Relaxed point defects in Zn6VP3O16 (P1)

Each is one defect in a periodic cell, named by the atoms that it adds and removes. Nearby atoms may have rearranged, and its site needn't be the most stable one. Unless it was free, the lattice is the bulk crystal's, which may come from another functional.

One O vacancy (O47P9V3Zn18, charge +2), loosely relaxed in r2SCAN:
77
Lattice="-5.3471 -8.2924 0.0195 2.5834 -6.0055 7.6155 -8.0379 2.3235 7.6209" pbc="T T T"
O -2.987 -4.627 1.403
O -4.607 -9.058 1.631
P -0.144 -1.902 2.14
O -5.79 -5.482 2.495
O -1.532 -1.482 2.458
V -2.342 -5.469 2.79
O -3.144 -7.011 3.116
O -4.69 -2.597 3.149
O 0.548 -2.787 3.173
O -8.128 -6.875 3.409
O -2.706 -4.566 4.167
O -5.204 -0.4 4.201
O -7.568 -4.235 4.282
Zn -9.524 -7.185 4.783
Zn -3.911 -6.695 4.836
Zn -3.609 -2.962 4.79
Zn -3.563 -11.178 4.867
O -2.962 -9.417 5.265
O 0.219 -5.582 5.448
O -2.614 -1.449 5.355
O -5.333 -5.723 5.544
O -10.1 -3.58 6.243
O -4.848 -3.385 6.311
O -8.56 -1.555 6.264
O -4.758 -11.616 6.389
O -8.334 -7.498 6.39
O -2.88 -7.253 6.403
P -2.442 -8.739 6.526
P -7.692 -8.901 6.599
P -0.072 -4.711 6.649
P -10.777 -4.91 6.668
P -5.466 -4.763 6.711
O -0.95 -8.787 6.786
O -6.23 -8.721 6.95
O -1.528 -4.51 7.004
O -6.279 -0.573 6.974
P -7.761 -0.461 6.952
O -6.894 -4.572 7.184
Zn -4.939 -1.844 7.538
Zn -5.004 -10.04 7.556
Zn -8.093 -6.004 7.64
Zn -2.85 -14.065 7.654
Zn -2.743 -5.786 7.741
O -8.435 -9.546 7.841
O -3.158 -9.383 7.765
O -9.982 -5.466 7.909
O -4.622 -5.28 7.941
O 0.65 -5.318 7.925
O -8.281 -0.654 8.513
O -5.698 -10.658 9.256
O -5.586 -2.476 9.263
Zn -2.234 -9.991 9.388
O -7.279 -6.576 9.361
O -1.962 -6.527 9.374
Zn -7.513 -10.034 9.515
Zn -10.752 -6.207 9.605
Zn -5.424 -5.998 9.627
Zn -0.099 -5.976 9.661
Zn -7.348 -2.275 9.842
O -9.471 -7.486 10.149
O -4.204 -7.399 10.094
O -8.73 -3.439 10.153
O -3.121 -3.225 10.267
V -4.812 -11.325 10.622
P -8.038 -7.214 10.58
P -2.77 -7.204 10.551
V -4.741 -3.098 10.71
O -7.347 -8.587 10.865
O -5.552 -4.622 11.049
O -7.885 -6.351 11.806
O -10.474 -10.267 11.921
Zn -6.231 -8.972 12.474
Zn -6.943 -4.843 12.474
O -8.147 -11.896 13.145
O -5.708 -5.103 14.124
O -9.584 -10.529 14.765
Zn -7.866 -7.932 14.795

One Zn vacancy (O48P9V3Zn17, charge -2), loosely relaxed in r2SCAN:
77
Lattice="-5.3471 -8.2924 0.0195 2.5834 -6.0055 7.6155 -8.0379 2.3235 7.6209" pbc="T T T"
O -3.1 -4.742 1.576
O -4.596 -8.883 1.752
Zn -4.906 -4.089 1.934
O -1.435 -1.614 2.448
O -5.845 -5.615 2.574
P -5.429 -9.566 2.938
V -2.222 -5.399 2.953
O -4.785 -2.648 3.248
O 0.752 -2.604 3.183
O -2.893 -6.969 3.35
O -8.199 -6.873 3.467
O -5.251 -8.716 4.187
O -2.486 -4.358 4.231
O -5.274 -0.412 4.221
O -7.705 -4.297 4.255
Zn -3.576 -11.229 4.834
Zn -9.549 -7.228 4.759
Zn -4.247 -7.221 4.788
Zn -3.588 -2.91 4.787
O 0.185 -5.57 5.337
O -2.602 -9.691 5.383
O -10.429 -5.661 5.504
O -5.112 -5.667 5.501
O -2.611 -1.432 5.454
O -4.923 -11.553 6.229
O -8.354 -7.48 6.441
O -2.991 -7.466 6.4
O -4.778 -3.369 6.376
P -2.37 -8.87 6.627
P -0.074 -4.719 6.577
P -7.701 -0.561 6.64
P -7.715 -8.874 6.687
P -10.712 -4.784 6.695
P -5.347 -4.79 6.701
O -1.551 -4.598 6.931
O -0.913 -8.724 7.017
O -6.242 -0.431 7.04
O -6.266 -8.694 7.097
O -6.799 -4.638 7.125
Zn -5.029 -10.111 7.546
Zn -5.002 -1.801 7.545
Zn -8.073 -5.96 7.643
Zn -10.329 -1.77 7.567
Zn -2.629 -5.956 7.698
Zn -2.903 -14.237 7.763
O -3.15 -9.533 7.828
O 0.725 -5.191 7.78
O -8.46 -1.236 7.842
O -8.493 -9.507 7.908
O -9.905 -5.319 7.948
O -4.555 -5.34 7.943
O -5.769 -10.715 9.215
O -5.77 -2.386 9.232
O -7.267 -6.597 9.349
O -2.107 -6.629 9.38
Zn -7.539 -10.088 9.548
Zn -7.586 -1.716 9.548
Zn -5.383 -6.059 9.623
Zn -10.788 -6.045 9.613
O -9.511 -7.401 10.06
O -8.637 -3.211 10.104
O -4.303 -7.503 10.203
O -3.283 -3.232 10.169
V -4.909 -11.433 10.619
P -8.092 -7.194 10.551
P -2.833 -7.238 10.562
V -4.907 -3.077 10.605
O -7.476 -8.595 10.859
O -5.621 -4.639 10.963
O -7.954 -6.315 11.765
O -10.47 -10.344 11.929
Zn -6.3 -8.967 12.46
Zn -6.936 -4.838 12.456
O -5.404 -7.373 13.015
O -7.553 -9.363 13.989
O -5.723 -5.151 14.047
O -9.571 -10.67 14.734

One Zn vacancy (O48P9V3Zn17, charge -1, atomic moments summing to 0.9 μB), loosely relaxed in r2SCAN:
77
Lattice="-5.3471 -8.2924 0.0195 2.5834 -6.0055 7.6155 -8.0379 2.3235 7.6209" pbc="T T T"
O -3.093 -4.732 1.586
O -4.593 -8.877 1.746
Zn -4.903 -4.095 1.927
O -1.438 -1.554 2.484
O -5.86 -5.615 2.572
P -5.387 -9.547 2.941
V -2.225 -5.403 2.962
O -4.771 -2.643 3.24
O 0.721 -2.61 3.175
O -2.913 -6.972 3.353
O -8.213 -6.9 3.462
O -5.249 -8.696 4.187
O -2.483 -4.361 4.241
O -5.244 -0.396 4.205
O -7.731 -4.327 4.256
Zn -3.564 -11.24 4.837
Zn -9.551 -7.202 4.79
Zn -4.242 -7.192 4.809
Zn -3.591 -2.921 4.805
O 0.192 -5.584 5.337
O -2.624 -9.683 5.385
O -2.612 -1.424 5.435
O -10.441 -5.651 5.504
O -5.126 -5.651 5.494
O -4.917 -11.563 6.228
O -8.353 -7.477 6.437
O -3.003 -7.464 6.412
O -4.783 -3.363 6.378
P -2.381 -8.873 6.634
P -0.062 -4.727 6.572
P -7.701 -0.561 6.645
P -7.714 -8.875 6.675
P -10.711 -4.775 6.7
P -5.357 -4.782 6.702
O -1.538 -4.611 6.937
O -0.926 -8.725 7.027
O -6.242 -0.428 7.041
O -6.262 -8.695 7.078
O -6.807 -4.632 7.127
Zn -5.038 -10.111 7.537
Zn -4.996 -1.795 7.548
Zn -10.335 -1.77 7.561
Zn -2.88 -14.237 7.722
Zn -8.071 -5.963 7.65
Zn -2.642 -5.952 7.682
O -3.162 -9.534 7.835
O 0.735 -5.211 7.775
O -8.486 -9.512 7.896
O -9.906 -5.318 7.947
O -4.558 -5.343 7.938
O -8.468 -1.211 7.859
O -5.777 -10.728 9.21
O -5.753 -2.393 9.231
O -7.271 -6.604 9.353
O -2.107 -6.615 9.374
Zn -7.551 -10.085 9.544
Zn -7.563 -1.761 9.531
Zn -10.764 -6.036 9.613
Zn -5.396 -6.048 9.612
O -9.516 -7.412 10.065
O -8.638 -3.217 10.122
O -4.289 -7.485 10.201
O -3.274 -3.241 10.173
V -4.925 -11.445 10.606
P -8.096 -7.204 10.555
P -2.817 -7.24 10.562
V -4.896 -3.085 10.608
O -7.472 -8.603 10.86
O -5.612 -4.646 10.965
O -7.961 -6.329 11.772
O -10.471 -10.347 11.928
Zn -6.935 -4.858 12.44
Zn -6.306 -8.971 12.463
O -5.402 -7.383 13.026
O -7.546 -9.358 13.992
O -5.724 -5.152 14.039
O -9.57 -10.651 14.736

One interstitial O atom (O49P9V3Zn18, charge -2), loosely relaxed in r2SCAN:
79
Lattice="-5.3471 -8.2924 0.0195 2.5834 -6.0055 7.6155 -8.0379 2.3235 7.6209" pbc="T T T"
O -3.046 -4.836 1.598
O -4.581 -8.963 1.685
Zn -4.802 -4.074 1.983
O -1.433 -1.666 2.367
O -5.837 -5.586 2.506
P -5.439 -9.485 2.923
V -2.216 -5.457 3.007
O -8.229 -6.881 3.273
O -4.696 -2.555 3.272
O -2.865 -7.043 3.396
O 0.678 -2.472 3.366
O -5.521 -8.409 3.954
O -7.677 -4.355 4.241
O -2.537 -4.4 4.271
O -5.199 -0.362 4.301
Zn -9.443 -7.142 4.711
Zn -3.575 -2.941 4.874
Zn -4.135 -7.428 4.971
Zn -3.229 -10.923 5.099
O 0.149 -5.565 5.441
O -10.464 -5.704 5.479
O -2.534 -1.467 5.462
O -4.987 -5.748 5.581
O -3.703 -9.181 5.845
O -1.564 -10.018 6.135
O -8.368 -7.491 6.399
O -2.506 -7.274 6.401
O -9.955 -3.472 6.428
O -4.802 -3.39 6.397
O -4.605 -11.683 6.52
P -7.73 -8.877 6.692
P -10.648 -4.838 6.695
P -5.323 -4.836 6.723
P -0.006 -4.724 6.692
P -7.747 -0.588 6.692
P -2.293 -8.79 6.831
O -6.784 -4.719 7.108
O -1.447 -4.469 7.105
O -6.292 -0.431 7.102
O -6.324 -8.646 7.185
Zn -4.87 -9.917 7.462
Zn -5.06 -1.811 7.574
Zn -2.769 -14.224 7.661
O -0.848 -8.43 7.671
Zn -8.044 -6.03 7.668
Zn -2.668 -5.836 7.681
O -8.553 -9.498 7.889
O -9.904 -5.464 7.941
O 0.691 -5.494 7.889
O -8.541 -1.237 7.872
O -4.544 -5.306 8.016
O -3.115 -9.207 8.139
Zn -0.218 -7.021 8.839
O -5.71 -10.617 9.156
O -5.852 -2.294 9.281
O -7.269 -6.562 9.41
Zn -7.489 -10.026 9.496
O -2.032 -6.481 9.46
Zn -10.778 -6.074 9.633
Zn -5.404 -5.956 9.712
Zn -7.67 -1.6 9.655
O -9.499 -7.404 10.189
O -4.236 -7.364 10.244
O -8.606 -3.183 10.222
O -3.331 -3.074 10.162
V -4.894 -11.407 10.53
P -8.062 -7.185 10.626
P -2.786 -7.166 10.646
V -4.943 -2.934 10.644
O -7.417 -8.579 10.888
O -5.611 -4.522 11.021
O -7.893 -6.304 11.831
O -10.516 -10.173 11.942
Zn -6.233 -9.004 12.473
Zn -6.944 -4.775 12.462
O -5.387 -7.4 13.053
O -5.755 -5.169 14.056
O -9.507 -10.634 14.723
Zn -7.937 -7.824 15.034

One interstitial O atom (O49P9V3Zn18, charge -1, atomic moments summing to 0.9 μB), loosely relaxed in r2SCAN:
79
Lattice="-5.3471 -8.2924 0.0195 2.5834 -6.0055 7.6155 -8.0379 2.3235 7.6209" pbc="T T T"
Zn -5.337 -8.224 0.05
O -3.057 -4.759 1.595
O -4.583 -8.943 1.718
Zn -4.847 -4.102 2.009
O -1.441 -1.63 2.397
O -5.848 -5.626 2.507
P -5.435 -9.475 2.943
V -2.226 -5.423 2.999
O -8.236 -6.913 3.282
O -4.71 -2.573 3.267
O -2.884 -7.01 3.387
O 0.666 -2.483 3.371
O -5.497 -8.431 4.015
O -7.68 -4.379 4.259
O -2.536 -4.387 4.277
O -5.203 -0.354 4.262
Zn -9.448 -7.152 4.733
Zn -4.14 -7.375 4.949
Zn -3.589 -2.932 4.882
Zn -3.326 -10.988 5.016
O 0.167 -5.55 5.418
O -2.532 -1.463 5.443
O -10.436 -5.683 5.491
O -4.989 -5.727 5.588
O -3.571 -9.203 5.738
O -1.592 -10.057 6.171
O -8.327 -7.489 6.398
O -2.599 -7.265 6.438
O -9.975 -3.442 6.435
O -4.81 -3.371 6.404
O -4.606 -11.671 6.509
P -7.696 -8.883 6.673
P -10.643 -4.826 6.708
P -5.336 -4.813 6.73
P -0.003 -4.728 6.675
P -7.744 -0.579 6.691
P -2.305 -8.78 6.819
O -6.267 -8.674 7.129
O -6.796 -4.706 7.113
O -1.442 -4.471 7.086
O -6.295 -0.434 7.119
Zn -4.887 -9.97 7.528
O -0.83 -8.405 7.525
Zn -5.029 -1.791 7.588
Zn -8.038 -6.032 7.677
Zn -2.691 -5.771 7.72
O -8.508 -9.498 7.882
O 0.695 -5.498 7.87
O -8.558 -1.207 7.882
O -9.891 -5.439 7.954
O -4.559 -5.284 8.027
O -3.114 -9.229 8.105
Zn -0.195 -7.016 8.834
O -5.722 -10.64 9.188
O -5.835 -2.283 9.291
O -7.283 -6.566 9.43
O -2.008 -6.545 9.418
Zn -7.502 -10.03 9.516
Zn -10.762 -6.058 9.638
Zn -7.654 -1.615 9.636
Zn -5.418 -5.966 9.715
O -9.517 -7.41 10.213
O -4.231 -7.372 10.206
O -8.622 -3.168 10.214
O -3.328 -3.107 10.156
V -4.904 -11.44 10.556
P -8.076 -7.193 10.644
P -2.787 -7.183 10.626
V -4.932 -2.948 10.645
O -7.43 -8.587 10.903
O -5.621 -4.524 11.017
O -7.918 -6.318 11.86
O -10.482 -10.183 11.955
Zn -6.225 -9.01 12.473
Zn -6.945 -4.787 12.457
O -5.394 -7.402 13.063
O -5.748 -5.16 14.052
O -9.502 -10.631 14.739
Zn -7.897 -7.824 15.049

One interstitial Zn atom (O48P9V3Zn19, charge +2), loosely relaxed in r2SCAN:
79
Lattice="-5.3471 -8.2924 0.0195 2.5834 -6.0055 7.6155 -8.0379 2.3235 7.6209" pbc="T T T"
O -2.961 -4.66 1.644
O -4.481 -8.856 1.707
Zn -4.833 -4.175 1.882
O -1.418 -1.359 2.401
O -5.855 -5.628 2.566
P -5.354 -9.359 2.881
V -2.116 -5.293 3.03
O -4.813 -2.72 3.207
O 0.579 -2.508 3.299
O -8.258 -6.936 3.364
O -2.819 -6.843 3.417
O -5.276 -8.494 4.108
O -7.686 -4.351 4.299
O -2.284 -4.083 4.277
O -5.111 -0.532 4.272
Zn -9.602 -7.191 4.786
Zn -0.866 -2.824 4.81
Zn -4.17 -7.135 4.892
Zn -3.838 -2.986 4.872
O -2.758 -9.53 5.371
O -2.389 -1.656 5.44
O 0.018 -5.709 5.518
O -10.394 -5.619 5.504
O -4.99 -5.511 5.493
O -5.051 -11.655 6.307
O -8.277 -7.616 6.307
O -10.032 -3.34 6.414
O -3.026 -7.426 6.521
O -4.878 -3.286 6.48
P -7.672 -0.499 6.618
P -7.604 -8.962 6.654
P -2.38 -8.83 6.651
P -10.636 -4.75 6.711
P -0.151 -4.817 6.723
P -5.408 -4.743 6.729
O -6.158 -8.754 7.032
O -0.909 -8.713 6.983
O -6.223 -0.321 7.038
O -6.883 -4.693 7.055
O -1.572 -4.678 7.228
Zn -10.303 -1.741 7.525
Zn -2.75 -14.196 7.586
Zn -4.926 -10.136 7.596
Zn -8.06 -6.096 7.559
Zn -4.989 -1.667 7.579
O -3.09 -9.574 7.842
Zn -2.855 -5.96 7.795
O -8.454 -1.123 7.846
O -8.412 -9.557 7.858
O -9.842 -5.361 7.942
O 0.754 -5.277 7.916
O -4.685 -5.318 8.001
O -5.735 -10.696 9.256
O -5.732 -2.25 9.276
O -7.407 -6.708 9.358
O -1.973 -6.655 9.416
Zn -7.548 -1.675 9.461
Zn -7.56 -10.176 9.561
Zn -0.138 -6.005 9.583
Zn -10.676 -5.877 9.628
Zn -5.529 -6.062 9.662
O -4.235 -7.382 10.141
O -3.314 -3.333 10.138
O -8.552 -3.132 10.209
O -9.647 -7.479 10.267
V -4.891 -11.411 10.634
P -8.131 -7.287 10.616
P -2.797 -7.283 10.596
V -4.921 -3.101 10.602
O -7.534 -8.691 10.906
O -5.733 -4.609 10.95
Zn -10.778 -8.517 11.687
O -7.954 -6.398 11.809
O -10.418 -10.334 11.928
Zn -6.236 -8.956 12.494
Zn -7.007 -4.861 12.455
O -5.345 -7.351 13.015
O -5.715 -5.1 13.987
O -9.486 -10.569 14.773

One interstitial Zn atom (O48P9V3Zn19, charge +1, atomic moments summing to 0.9 μB), loosely relaxed in r2SCAN:
79
Lattice="-5.3471 -8.2924 0.0195 2.5834 -6.0055 7.6155 -8.0379 2.3235 7.6209" pbc="T T T"
O -4.493 -8.873 1.676
O -2.963 -4.676 1.651
Zn -4.778 -4.191 1.906
O -1.42 -1.363 2.383
O -5.871 -5.602 2.595
P -5.352 -9.371 2.863
V -2.047 -5.339 3.066
O -4.847 -2.718 3.24
O 0.588 -2.507 3.278
O -8.275 -6.926 3.356
O -2.821 -6.938 3.394
O -5.283 -8.5 4.088
O -5.149 -0.501 4.249
O -7.711 -4.347 4.318
O -2.249 -4.051 4.338
Zn -9.621 -7.178 4.764
Zn -4.126 -7.129 4.822
Zn -0.858 -2.832 4.791
Zn -3.781 -3.03 4.857
O -2.775 -9.579 5.397
O -2.385 -1.615 5.445
O -10.416 -5.612 5.479
O -4.995 -5.541 5.501
O 0.007 -5.72 5.615
O -5.078 -11.635 6.343
O -8.292 -7.592 6.304
O -10.048 -3.335 6.397
O -3.031 -7.451 6.511
O -4.865 -3.295 6.463
P -7.68 -0.492 6.601
P -7.611 -8.936 6.652
P -2.377 -8.852 6.657
P -10.647 -4.745 6.691
P -5.397 -4.748 6.723
P -0.159 -4.791 6.785
O -0.903 -8.741 6.964
O -6.223 -0.311 6.999
O -6.172 -8.719 7.061
O -6.87 -4.684 7.059
O -1.569 -4.668 7.327
Zn -8.061 -6.076 7.542
Zn -4.997 -1.663 7.546
Zn -2.765 -14.199 7.57
Zn -4.924 -10.099 7.61
Zn -10.306 -1.761 7.592
Zn -2.854 -5.99 7.78
O -8.436 -1.126 7.835
O -3.086 -9.566 7.869
O -8.426 -9.534 7.856
O -9.845 -5.361 7.91
O -4.674 -5.314 8.002
O 0.776 -5.223 7.967
O -5.74 -10.666 9.266
O -7.411 -6.701 9.339
O -5.703 -2.237 9.258
O -1.973 -6.682 9.412
Zn -7.573 -10.173 9.543
Zn -7.582 -1.774 9.461
Zn -0.141 -6.014 9.597
Zn -10.686 -5.87 9.602
Zn -5.534 -6.06 9.657
O -4.25 -7.389 10.12
O -9.64 -7.491 10.242
O -3.307 -3.323 10.161
O -8.375 -3.193 10.388
V -4.904 -11.394 10.643
P -8.133 -7.283 10.598
P -2.814 -7.29 10.593
V -4.922 -3.086 10.592
O -7.532 -8.686 10.893
O -5.701 -4.61 10.946
Zn -10.787 -8.506 11.647
O -7.952 -6.39 11.786
O -10.445 -10.333 11.919
Zn -7.049 -4.798 12.396
Zn -6.261 -8.934 12.485
O -5.347 -7.347 12.998
O -5.735 -5.099 13.964
O -9.496 -10.577 14.756

One interstitial V atom (O48P9V4Zn18, charge +5), loosely relaxed in r2SCAN:
79
Lattice="-5.3471 -8.2924 0.0195 2.5834 -6.0055 7.6155 -8.0379 2.3235 7.6209" pbc="T T T"
O -3.322 -4.929 1.399
O -4.483 -8.511 1.665
V -4.031 -6.409 1.863
O -1.339 -1.257 2.187
O -5.606 -5.882 2.352
P -5.332 -9.311 2.832
O 0.758 -2.378 2.983
O -3.003 -6.794 3.2
O -4.681 -2.547 3.239
O -8.196 -6.873 3.31
V -1.617 -5.757 3.911
O -5.283 -8.49 4.064
O -7.639 -4.387 4.194
O -5.211 -0.298 4.226
O -2.405 -4.385 4.3
Zn -3.579 -11.159 4.678
Zn -9.58 -7.068 4.811
Zn -3.595 -2.933 4.867
O -2.591 -9.687 5.329
O -0.286 -5.823 5.329
O -2.598 -1.381 5.337
O -5.252 -5.591 5.487
O -7.646 -1.45 5.546
Zn -4.962 -7.465 5.614
O -5.003 -11.741 6.113
O -3.061 -7.465 6.383
O -8.288 -7.407 6.365
O -10.018 -3.426 6.425
O -4.806 -3.308 6.38
P -2.468 -8.894 6.588
P -7.681 -8.826 6.567
P -0.288 -4.785 6.55
P -5.473 -4.689 6.693
P -7.611 -0.533 6.731
P -10.672 -4.789 6.763
O -6.153 -8.652 6.852
O -1.686 -4.586 7.061
O -6.92 -4.462 7.093
O -1.059 -8.776 7.223
Zn -5.125 -10.229 7.42
Zn 2.45 -5.927 7.429
O -12.09 -4.511 7.438
O -6.2 -0.26 7.354
Zn -10.297 -1.791 7.474
O -3.306 -9.581 7.744
Zn -2.89 -5.95 7.702
Zn -8.013 -5.902 7.673
O 0.596 -5.4 7.676
Zn -4.87 -1.839 7.652
O -8.332 -9.463 7.848
O -4.719 -5.324 7.926
O -8.5 -1.127 7.881
O -9.927 -5.483 7.954
Zn -10.785 -7.182 8.736
O -5.669 -10.722 9.227
Zn -2.027 -9.437 9.196
O -7.324 -6.633 9.35
O -5.736 -2.299 9.317
O -2.017 -6.562 9.369
Zn -0.165 -6.022 9.518
Zn -7.56 -1.708 9.501
Zn -7.512 -9.984 9.622
Zn -5.464 -6.07 9.62
O -9.513 -7.659 10.048
O -4.217 -7.421 10.151
O -8.66 -3.099 10.268
O -3.267 -3.091 10.287
V -4.797 -11.42 10.551
P -8.145 -7.227 10.551
P -2.806 -7.147 10.619
V -4.909 -3.052 10.694
O -5.599 -4.649 10.936
O -7.359 -8.521 10.976
O -8.182 -6.214 11.696
O -5.331 -2.171 12.076
Zn -6.855 -5.005 12.355
Zn -6.121 -8.912 12.497
O -8.147 -11.695 13.186
O -5.663 -5.166 13.946

One interstitial V atom (O48P9V4Zn18, charge +4, atomic moments summing to 0.9 μB), loosely relaxed in r2SCAN:
79
Lattice="-5.3471 -8.2924 0.0195 2.5834 -6.0055 7.6155 -8.0379 2.3235 7.6209" pbc="T T T"
O -3.322 -4.839 1.408
O -4.531 -8.588 1.65
V -3.932 -6.443 1.841
O -1.387 -1.321 2.226
O -5.625 -5.694 2.348
P -5.369 -9.342 2.831
O 0.719 -2.405 3.026
O -2.908 -6.831 3.222
O -8.166 -6.89 3.29
O -4.731 -2.54 3.274
V -1.617 -5.739 3.903
O -5.315 -8.47 4.031
O -7.617 -4.374 4.162
O -5.221 -0.273 4.216
O -2.403 -4.368 4.313
Zn -3.594 -11.167 4.701
Zn -9.543 -7.061 4.77
Zn -3.603 -2.93 4.854
O -2.692 -9.652 5.335
O -0.281 -5.825 5.34
O -2.605 -1.379 5.334
O -5.244 -5.59 5.513
O -7.64 -1.465 5.542
Zn -4.926 -7.467 5.578
O -4.992 -11.751 6.137
O -8.275 -7.407 6.358
O -3.07 -7.434 6.385
O -10.008 -3.407 6.436
O -4.808 -3.299 6.388
P -2.433 -8.857 6.582
P -7.667 -8.826 6.561
P -0.282 -4.796 6.566
P -5.467 -4.682 6.709
P -7.61 -0.541 6.721
O -6.139 -8.657 6.831
P -10.657 -4.774 6.752
O -0.987 -8.707 7.021
O -1.677 -4.59 7.08
O -6.916 -4.462 7.11
O -6.196 -0.259 7.342
Zn -5.063 -10.201 7.414
Zn 2.463 -5.937 7.434
O -12.081 -4.519 7.408
Zn -10.35 -1.748 7.545
Zn -4.869 -1.815 7.648
Zn -2.89 -5.959 7.711
Zn -8.017 -5.908 7.666
O 0.607 -5.417 7.685
O -8.323 -9.459 7.841
O -3.252 -9.525 7.763
O -8.496 -1.122 7.874
O -9.928 -5.472 7.961
O -4.71 -5.292 7.951
Zn -10.807 -7.159 8.76
O -5.669 -10.722 9.189
O -7.316 -6.658 9.33
O -5.736 -2.283 9.314
Zn -2.31 -9.766 9.44
O -2.024 -6.552 9.377
Zn -0.166 -6.051 9.522
Zn -7.57 -1.698 9.495
Zn -7.494 -10.018 9.605
Zn -5.472 -6.049 9.63
O -9.508 -7.676 10.03
O -4.23 -7.402 10.149
O -8.629 -3.095 10.278
O -3.277 -3.108 10.274
V -4.775 -11.424 10.518
P -8.137 -7.253 10.533
P -2.814 -7.142 10.616
V -4.917 -3.046 10.689
O -5.638 -4.63 10.944
O -7.356 -8.549 10.955
O -8.162 -6.249 11.677
O -5.304 -2.151 12.069
Zn -6.891 -5.012 12.379
Zn -6.127 -8.937 12.505
O -8.088 -11.682 13.174
O -5.653 -5.17 13.931

One interstitial P atom (O48P10V3Zn18, charge +5), loosely relaxed in r2SCAN:
79
Lattice="-5.3471 -8.2924 0.0195 2.5834 -6.0055 7.6155 -8.0379 2.3235 7.6209" pbc="T T T"
Zn -0.311 -0.301 0.176
O -3.354 -4.593 1.444
O -4.536 -9.01 1.704
P -3.982 -5.953 1.735
O -5.447 -5.846 2.15
O -1.488 -1.353 2.201
O -3.098 -6.727 2.764
P -5.461 -9.55 2.884
O 0.424 -2.672 3.214
O -8.128 -6.826 3.335
O -4.753 -2.506 3.306
V -1.648 -5.832 3.917
O -5.346 -8.631 4.049
O -7.55 -4.381 4.131
O -2.479 -4.499 4.308
Zn -3.648 -11.261 4.726
Zn -9.672 -7.004 4.942
Zn -3.613 -2.964 4.858
O -2.635 -9.708 5.203
O -0.295 -5.829 5.341
O -2.633 -1.39 5.297
O -5.272 -5.604 5.419
Zn -5.021 -7.481 5.496
O -10.843 -5.718 5.919
O -2.983 -7.38 6.072
O -4.956 -11.784 6.207
O -8.285 -7.43 6.347
P -2.449 -8.825 6.395
O -4.782 -3.352 6.391
P -7.679 -8.857 6.536
O -10.081 -3.389 6.477
P -0.288 -4.821 6.587
P -7.604 -0.616 6.604
P -5.466 -4.724 6.654
O -6.148 -8.668 6.792
O -1.031 -8.693 7.004
P -10.602 -4.732 7.01
O -6.165 -0.472 7.027
O -1.695 -4.581 7.063
O -6.911 -4.51 7.073
Zn -5.06 -10.187 7.41
Zn -10.274 -1.669 7.427
O -3.293 -9.357 7.622
Zn -2.885 -5.994 7.591
Zn -4.877 -1.785 7.631
Zn -7.944 -6.001 7.674
O 0.536 -5.476 7.735
O -8.293 -9.51 7.82
O -8.433 -1.208 7.823
O -4.714 -5.419 7.859
O -11.992 -4.405 7.905
O -9.729 -5.306 8.139
Zn -1.957 -9.02 9.05
O -5.593 -10.741 9.202
O -2.03 -6.72 9.271
O -5.677 -2.296 9.33
O -7.257 -6.692 9.36
Zn -7.523 -1.78 9.455
Zn -7.478 -10.052 9.569
Zn -10.699 -6.376 9.573
Zn -5.442 -6.007 9.615
Zn -0.236 -5.992 9.618
O -9.464 -7.658 10.085
O -4.259 -7.41 10.139
O -8.669 -3.144 10.319
O -3.184 -3.125 10.369
V -4.677 -11.42 10.504
P -8.071 -7.277 10.567
P -2.859 -7.128 10.615
V -4.85 -3.033 10.711
O -5.59 -4.612 10.934
O -7.343 -8.599 10.957
O -8.118 -6.24 11.694
O -2.67 -6.122 11.695
O -10.578 -10.446 12.112
Zn -6.798 -5.032 12.378
Zn -6.161 -9.033 12.483
O -5.331 -7.418 12.979
O -5.66 -5.2 13.962

One interstitial P atom (O48P10V3Zn18, charge +4, atomic moments summing to 0.9 μB), loosely relaxed in r2SCAN:
79
Lattice="-5.3471 -8.2924 0.0195 2.5834 -6.0055 7.6155 -8.0379 2.3235 7.6209" pbc="T T T"
Zn -0.128 -0.135 0.075
O -3.396 -4.622 1.37
O -4.581 -9.09 1.675
P -4.05 -5.956 1.68
O -5.516 -5.803 2.074
O -1.55 -1.421 2.318
O -3.216 -6.761 2.66
P -5.477 -9.625 2.873
O 0.425 -2.742 3.193
O -8.131 -6.806 3.297
O -4.744 -2.497 3.308
O -5.267 -8.708 4.042
V -1.647 -5.938 3.984
O -7.577 -4.375 4.135
O -2.612 -4.641 4.432
Zn -3.663 -11.255 4.719
Zn -3.551 -3.045 4.836
Zn -9.651 -7.007 4.894
O -2.605 -9.737 5.239
O -2.692 -1.385 5.308
Zn -5.011 -7.493 5.44
O -0.134 -5.757 5.417
O -5.354 -5.637 5.432
O -10.867 -5.73 5.855
O -2.941 -7.368 6.032
O -4.891 -11.715 6.273
O -8.307 -7.407 6.34
P -2.433 -8.811 6.398
O -4.801 -3.373 6.375
P -7.712 -8.843 6.529
O -10.102 -3.403 6.453
P -0.179 -4.786 6.637
P -7.614 -0.604 6.632
P -5.481 -4.739 6.661
O -6.18 -8.652 6.775
O -1.015 -8.691 7.017
P -10.627 -4.754 6.955
O -6.163 -0.474 7.012
O -6.912 -4.517 7.124
O -1.577 -4.576 7.167
Zn -5.054 -10.128 7.424
Zn -10.254 -1.681 7.414
Zn -2.842 -5.954 7.547
O -3.295 -9.28 7.635
Zn -4.909 -1.807 7.612
Zn -7.978 -5.996 7.701
O -8.323 -9.478 7.824
O -4.69 -5.435 7.844
O 0.675 -5.401 7.801
O -12.052 -4.429 7.821
O -8.427 -1.221 7.846
O -9.791 -5.342 8.095
Zn -1.905 -8.989 9.05
O -5.622 -10.676 9.214
O -2.009 -6.72 9.256
O -5.687 -2.307 9.33
O -7.254 -6.656 9.382
Zn -7.614 -1.966 9.51
Zn -7.51 -10.009 9.566
Zn -10.757 -6.337 9.632
Zn -5.427 -5.987 9.617
Zn -0.188 -6.002 9.572
O -9.464 -7.58 10.11
O -4.25 -7.404 10.127
O -8.612 -3.388 10.305
O -3.176 -3.101 10.372
V -4.695 -11.388 10.483
P -8.068 -7.225 10.599
P -2.845 -7.129 10.597
V -4.848 -3.018 10.709
O -7.363 -8.572 10.966
O -5.548 -4.609 10.954
O -8.083 -6.216 11.742
O -2.675 -6.107 11.666
O -10.581 -10.441 12.117
Zn -6.811 -4.909 12.4
Zn -6.171 -9.005 12.472
O -5.361 -7.402 13.005
O -5.654 -5.187 13.985
